Relaxed crystal structures

W2Au3P5 (R-3m), relaxed in r2SCAN+rVV10:
{"group": "R-3m", "cell": {"a": 3.166, "c": 58.686}, "sites": [["W", "6c", 0, 0, 0.4006], ["Au", "3a", 0, 0, 0], ["Au", "6c", 0, 0, 0.1353], ["P", "3b", 0, 0, 0.5], ["P", "6c", 0, 0, 0.0398], ["P", "6c", 0, 0, 0.0947]]}

W2Au3P5 (Pmn21), relaxed in r2SCAN+rVV10:
{"group": "Pmn2_1", "cell": {"a": 3.188, "b": 20.01, "c": 5.012}, "sites": [["W", "2a", 0, 0.1909, -0.0014], ["W", "2a", 0, 0.0874, 0.5], ["P", "2a", 0, 0.8214, 0.1185], ["P", "2a", 0, 0.8999, 0.6202], ["P", "2a", 0, 0.7514, 0.7926], ["P", "2a", 0, 0.9725, 0.3015], ["P", "2a", 0, 0.3117, 0.8633], ["Au", "2a", 0, 0.6455, 1.0388], ["Au", "2a", 0, 0.4099, 0.1305], ["Au", "2a", 0, 0.4749, 0.626]]}

W2Au3P5 (P21/m), relaxed in r2SCAN+rVV10:
{"group": "P2_1/m", "cell": {"a": 5.015, "b": 3.206, "c": 20.035, "beta": 88.42}, "sites": [["W", "2e", 0.3452, 0.25, 0.8694], ["W", "2e", 0.8527, 0.25, 0.7697], ["P", "2e", 0.144, 0.25, 0.9827], ["P", "2e", 0.9721, 0.75, 0.8545], ["P", "2e", 0.4752, 0.75, 0.7711], ["P", "2e", 0.6376, 0.75, 0.9225], ["P", "2e", 0.1311, 0.75, 0.7059], ["Au", "2e", 0.6916, 0.25, 0.6375], ["Au", "2e", 0.2401, 0.75, 0.5917], ["Au", "2e", 0.7486, 0.75, 0.5214]]}

W2P5 (Pnma), no spin, relaxed in r2SCAN+rVV10:
{"group": "Pnma", "cell": {"a": 25.848, "b": 3.219, "c": 5.022}, "sites": [["W", "4c", 0.8971, 0.25, 0.2959], ["W", "4c", 0.8172, 0.25, 0.7932], ["P", "4c", 0.9878, 0.25, 0.1373], ["P", "4c", 0.8867, 0.75, 0.9177], ["P", "4c", 0.8274, 0.75, 0.4129], ["P", "4c", 0.9411, 0.75, 0.5911], ["P", "4c", 0.7711, 0.75, 0.0924]]}

W2Au3P5 (Pmn21), relaxed in r2SCAN+rVV10:
{"group": "Pmn2_1", "cell": {"a": 3.187, "b": 39.551, "c": 5.001}, "sites": [["W", "2a", 0, 0.0968, 0], ["W", "2a", 0, 0.0441, 0.4998], ["W", "2a", 0, 0.7619, 0.4988], ["W", "2a", 0, 0.8149, -0.0002], ["P", "2a", 0, 0.9102, 0.1187], ["P", "2a", 0, 0.9491, 0.6187], ["P", "2a", 0, 0.8732, 0.8014], ["P", "2a", 0, 0.9861, 0.301], ["P", "2a", 0, 0.2306, 0.6213], ["P", "2a", 0, 0.1914, 0.1179], ["P", "2a", 0, 0.2654, 0.2978], ["P", "2a", 0, 0.1545, 0.7998], ["P", "2a", 0, 0.7014, 0.3469], ["P", "2a", 0, 0.6589, 0.6414], ["Au", "2a", 0, 0.3203, 0.5051], ["Au", "2a", 0, 0.6141, 1.0105], ["Au", "2a", 0, 0.3853, 0.9808], ["Au", "2a", 0, 0.4433, 0.6194], ["Au", "2a", 0, 0.5575, 0.6207], ["Au", "2a", 0, 0.4998, 0.9834]]}

W2Au3P6 (Pmn21), no spin, relaxed in r2SCAN+rVV10:
{"group": "Pmn2_1", "cell": {"a": 3.191, "b": 22.242, "c": 5.005}, "sites": [["W", "2a", 0, 0.1734, 0], ["W", "2a", 0, 0.078, 0.5011], ["P", "2a", 0, 0.8417, 0.1235], ["P", "2a", 0, 0.9092, 0.6182], ["P", "2a", 0, 0.7789, 0.8005], ["P", "2a", 0, 0.9756, 0.3012], ["P", "2a", 0, 0.2815, 0.8158], ["P", "2a", 0, 0.6941, 0.032], ["Au", "2a", 0, 0.3799, 0.0111], ["Au", "2a", 0, 0.5857, -0.0219], ["Au", "2a", 0, 0.5173, 0.4805]]}

W2Au3P5 (Pmn21), relaxed in r2SCAN+rVV10:
{"group": "Pmn2_1", "cell": {"a": 3.176, "b": 80.951, "c": 4.959}, "sites": [["W", "2a", 0, 0.0474, -0.0013], ["W", "2a", 0, 0.0216, 0.4988], ["W", "2a", 0, 0.8837, 0.4987], ["W", "2a", 0, 0.9094, -0.0013], ["W", "2a", 0, 0.1854, -0.0006], ["W", "2a", 0, 0.1596, 0.4989], ["W", "2a", 0, 0.7452, 0.499], ["W", "2a", 0, 0.7715, 0], ["P", "2a", 0, 0.9559, 0.1166], ["P", "2a", 0, 0.9751, 0.6166], ["P", "2a", 0, 0.9378, 0.7995], ["P", "2a", 0, 0.9933, 0.2996], ["P", "2a", 0, 0.113, 0.6164], ["P", "2a", 0, 0.0939, 0.1165], ["P", "2a", 0, 0.1312, 0.2993], ["P", "2a", 0, 0.0757, 0.7995], ["P", "2a", 0, 0.818, 0.1168], ["P", "2a", 0, 0.8371, 0.6167], ["P", "2a", 0, 0.7998, 0.7997], ["P", "2a", 0, 0.8553, 0.2997], ["P", "2a", 0, 0.2506, 0.6227], ["P", "2a", 0, 0.2319, 0.1154], ["P", "2a", 0, 0.2678, 0.2997], ["P", "2a", 0, 0.2135, 0.7998], ["P", "2a", 0, 0.7147, 0.3191], ["P", "2a", 0, 0.2909, 0.5303], ["P", "2a", 0, 0.4862, 0.7295], ["P", "2a", 0, 0.5138, 0.5392], ["Au", "2a", 0, 0.6832, 0.4314], ["Au", "2a", 0, 0.3188, 0.4138], ["Au", "2a", 0, 0.3454, 0.0595], ["Au", "2a", 0, 0.6541, 0.0686], ["Au", "2a", 0, 0.6267, 0.7058], ["Au", "2a", 0, 0.3735, 0.7093], ["Au", "2a", 0, 0.4009, 0.3514], ["Au", "2a", 0, 0.5988, 0.3495], ["Au", "2a", 0, 0.5711, 0.9921], ["Au", "2a", 0, 0.4287, 0.9955], ["Au", "2a", 0, 0.4567, 0.636], ["Au", "2a", 0, 0.5433, 0.6396]]}

WP4 (Pmc21), no spin, relaxed in r2SCAN+rVV10:
{"group": "Pmc2_1", "cell": {"a": 3.195, "b": 10.854, "c": 5.016}, "sites": [["W", "2a", 0, 0.0984, 0], ["P", "2b", 0.5, 0.0672, 0.6203], ["P", "2b", 0.5, 0.1988, 0.3026], ["P", "2a", 0, 0.3225, 0.8077], ["P", "2b", 0.5, 0.3732, 0.5298]]}

W2Au3P5 (Pm), no spin, relaxed in r2SCAN+rVV10:
{"group": "Pm", "cell": {"a": 4.993, "b": 3.18, "c": 40.202, "beta": 88.27}, "sites": [["W", "1a", 0.9805, 0, 0.0951], ["W", "1a", 0.4925, 0, 0.0431], ["W", "1b", 0.9468, 0.5, 0.2347], ["W", "1b", 0.4601, 0.5, 0.1817], ["W", "1b", 0.5267, 0.5, 0.9044], ["W", "1b", 0.0136, 0.5, 0.9563], ["W", "1a", 0.5604, 0, 0.7647], ["W", "1a", 0.0483, 0, 0.8178], ["P", "1b", 0.6005, 0.5, 0.0882], ["P", "1b", 0.1094, 0.5, 0.0499], ["P", "1b", 0.2741, 0.5, 0.1247], ["P", "1b", 0.8007, 0.5, 0.0134], ["P", "1a", 0.5734, 0, 0.226], ["P", "1a", 0.0748, 0, 0.1887], ["P", "1a", 0.2415, 0, 0.2606], ["P", "1a", 0.7676, 0, 0.1518], ["P", "1b", 0.751, 0.5, 0.2959], ["P", "1a", 0.461, 0, 0.3068], ["P", "1a", 0.1433, 0, 0.9113], ["P", "1a", 0.6337, 0, 0.9496], ["P", "1a", 0.8347, 0, 0.8748], ["P", "1a", 0.3074, 0, 0.9861], ["P", "1b", 0.1828, 0.5, 0.7734], ["P", "1b", 0.6663, 0.5, 0.8108], ["P", "1b", 0.8677, 0.5, 0.7389], ["P", "1b", 0.3413, 0.5, 0.8477], ["P", "1a", 0.3933, 0, 0.7036], ["P", "1b", 0.1083, 0.5, 0.6926], ["Au", "1b", 0.8481, 0.5, 0.3586], ["Au", "1a", 0.3251, 0, 0.3627], ["Au", "1a", 0.9686, 0, 0.4163], ["Au", "1b", 0.4799, 0.5, 0.4166], ["Au", "1a", 0.6103, 0, 0.4722], ["Au", "1b", 0.1113, 0.5, 0.472], ["Au", "1a", 0.2473, 0, 0.5277], ["Au", "1b", 0.7452, 0.5, 0.527], ["Au", "1a", 0.8773, 0, 0.5822], ["Au", "1b", 0.3877, 0.5, 0.5838], ["Au", "1a", 0.5271, 0, 0.6411], ["Au", "1b", 1.0071, 0.5, 0.6364]]}

W2Au3P5 (Pmn21), relaxed in r2SCAN+rVV10:
{"group": "Pmn2_1", "cell": {"a": 3.233, "b": 20.06, "c": 5.508}, "sites": [["W", "2a", 0, 0.0797, -0.001], ["W", "2a", 0, 0.9193, 0], ["Au", "2a", 0, 0.2751, 0.3273], ["Au", "2a", 0, 0.5001, 0.3383], ["Au", "2a", 0, 0.7252, 0.3461], ["P", "2a", 0, 0.0004, 0.3348], ["P", "2a", 0, 0.1587, 0.3316], ["P", "2a", 0, 0.3873, 0.4528], ["P", "2a", 0, 0.6128, 0.223], ["P", "2a", 0, 0.8416, 0.3377]]}

W2AuP3 (P-6m2), relaxed in r2SCAN+rVV10:
{"group": "P-6m2", "cell": {"a": 3.2, "c": 11.061}, "sites": [["P", "1a", 0, 0, 0], ["W", "2h", "1/3", "2/3", 0.1457], ["P", "2g", 0, 0, 0.2889], ["Au", "1b", 0, 0, 0.5]]}
